Relaxed point defects in NbWSi (P-62m)

Each is one defect in a periodic cell, named by the atoms that it adds and removes. Nearby atoms may have rearranged, and its site needn't be the most stable one. Unless it was free, the lattice is the bulk crystal's, which may come from another functional.

One Nb vacancy (Nb17Si18W18), relaxed in r2SCAN:
53
Lattice="3.4606 -5.9939 6.6746 -6.9212 0 6.6746 -3.4606 -5.9939 -6.6746" pbc="T T T"
Si -3.471 -5.961 -5.014
Nb -2.046 -8.373 -1.666
Nb -6.23 -5.992 -1.686
Si -3.443 -5.981 -1.678
Nb -2.034 -3.59 -1.699
W -4.366 -4.428 -0.063
W -0.884 -10.414 -0.016
Si -3.454 -9.964 0.006
Si -6.897 -7.969 0.047
W -4.346 -7.482 0.049
W -8.569 -5.992 0.019
W -1.7 -5.972 0.04
W -0.87 -1.546 -0.01
W -6.248 -5.951 1.625
Nb -2.031 -3.548 1.647
Nb -5.498 -2.407 1.629
Nb -5.508 -9.584 1.683
Nb -2.098 -8.322 1.663
Nb 0.688 -5.981 1.681
Si -3.592 -5.75 1.805
W -0.888 -10.413 3.337
Si -3.448 -9.964 3.333
Si -6.914 -7.956 3.301
Si 0.008 -7.973 3.332
W -4.363 -7.49 3.325
W -8.574 -5.968 3.304
W -1.686 -5.961 3.335
Si -6.858 -4.008 3.302
Si 0.008 -3.976 3.345
Si -3.456 -2.007 3.326
W -0.892 -1.527 3.334
Si -3.573 -5.762 4.889
Nb -5.52 -9.548 4.996
Nb -2.098 -8.321 4.988
Nb -6.279 -5.999 5
Nb 0.684 -5.979 5
Nb -2.034 -3.518 5.027
Nb -5.49 -2.422 5.03
Si -3.442 -9.973 6.644
Si 0.007 -7.992 6.632
W -4.318 -7.511 6.637
W -1.687 -5.991 6.639
Si -6.907 -7.963 6.687
Si -6.904 -4.001 6.683
W -4.346 -4.414 6.758
Nb -5.498 -9.562 8.337
Nb 0.676 -5.996 8.333
Si -3.441 -5.998 8.353
Nb -5.555 -2.389 8.354
W -4.324 -7.548 10.014
W -1.654 -5.99 10.013
W -4.34 -4.427 10.012
Si -3.443 -5.982 11.677

One W vacancy (Nb18Si18W17), relaxed in r2SCAN:
53
Lattice="3.4606 -5.9939 6.6746 -6.9212 0 6.6746 -3.4606 -5.9939 -6.6746" pbc="T T T"
Si -3.21 -5.994 -5.119
Nb -2.078 -8.407 -1.65
Nb -6.277 -5.994 -1.703
Si -3.486 -5.994 -1.655
Nb -2.078 -3.581 -1.65
W -0.869 -10.451 0.002
Si -6.945 -7.969 -0.006
W -4.373 -7.539 0.007
W -1.676 -5.994 0.003
W -4.373 -4.449 0.007
Si -6.945 -4.019 -0.006
W -0.869 -1.537 0.002
Nb -5.549 -9.575 1.651
Nb -2.063 -8.411 1.665
Nb -6.277 -5.994 1.695
Si -3.465 -5.994 1.669
Nb 0.68 -5.994 1.683
Nb -2.063 -3.577 1.665
Nb -5.549 -2.413 1.651
W -0.893 -10.47 3.304
Si -3.463 -10.001 3.302
W -4.371 -7.54 3.338
W -1.667 -5.994 3.33
W -4.371 -4.448 3.338
Si -3.463 -1.987 3.302
W -0.893 -1.518 3.304
Si -6.936 -7.996 3.357
Si 0.001 -7.997 3.356
W -8.582 -5.994 3.428
Si -6.936 -3.992 3.357
Si 0.001 -3.991 3.356
Nb -5.519 -9.553 4.99
Nb -2.084 -8.428 5.003
Nb -6.228 -5.994 5.02
Si -3.443 -5.994 5.004
Nb 0.745 -5.994 5.006
Nb -2.084 -3.56 5.003
Nb -5.519 -2.435 4.99
Si -6.919 -7.99 6.676
Si 0.002 -7.989 6.675
W -4.351 -7.551 6.671
W -1.662 -5.994 6.674
W -4.351 -4.437 6.671
Si -6.919 -3.998 6.676
Si 0.002 -3.999 6.675
Si -3.469 -5.994 8.333
Nb 0.757 -5.994 8.328
Nb -5.524 -9.526 8.362
Nb -5.524 -2.462 8.362
W -1.661 -5.994 9.936
W -4.338 -7.518 10.046
W -4.338 -4.47 10.046
Si -3.221 -5.994 11.798

One Si vacancy (Nb18Si17W18), relaxed in r2SCAN:
53
Lattice="3.4606 -5.9939 6.6746 -6.9212 0 6.6746 -3.4606 -5.9939 -6.6746" pbc="T T T"
Si -3.472 -5.969 -5.016
Nb -2.161 -8.448 -1.667
Nb -6.232 -6.007 -1.668
Si -3.432 -5.993 -1.653
Nb -2.071 -3.58 -1.663
W -0.875 -10.349 0.002
W -4.362 -7.542 0.003
W -1.603 -6.056 0.002
W -8.59 -6.001 0.003
W -4.343 -4.447 0.003
Si -6.899 -4.012 0.002
Si -3.461 -1.998 0.004
W -0.899 -1.537 0.003
Nb -5.556 -9.562 1.67
Nb -2.156 -8.437 1.67
Nb -6.244 -6.025 1.67
Si -3.433 -5.997 1.658
Nb 0.693 -5.902 1.67
Nb -2.06 -3.593 1.669
Nb -5.542 -2.414 1.669
Si -3.457 -9.999 3.338
Si 0 -7.992 3.293
W -4.361 -7.552 3.333
W -8.582 -5.995 3.333
W -4.355 -4.454 3.336
Si -6.916 -3.988 3.338
Si -0.009 -3.995 3.338
Si -3.461 -1.998 3.333
W -0.887 -1.545 3.336
W -0.89 -10.431 3.352
Si -6.921 -7.992 3.397
W -1.668 -6.002 3.352
Nb -5.446 -9.636 5.007
Nb -2.064 -8.404 5.012
Si -3.474 -6.019 5.021
Nb 0.675 -5.998 5.012
Nb -6.235 -5.892 5.007
Nb -2.086 -3.588 5.006
Nb -5.524 -2.393 5.006
W -4.443 -7.571 6.677
W -1.68 -6.004 6.678
W -4.351 -4.439 6.677
Si -6.919 -3.969 6.677
Si -0.025 -4.007 6.677
Si -3.461 -1.998 6.671
Nb -5.458 -9.637 8.345
Si -3.477 -6.017 8.333
Nb 0.681 -5.981 8.343
Nb -5.503 -2.395 8.345
W -4.364 -7.543 10.026
W -1.679 -5.989 10.01
W -4.36 -4.435 10.008
Si -3.476 -5.97 11.696
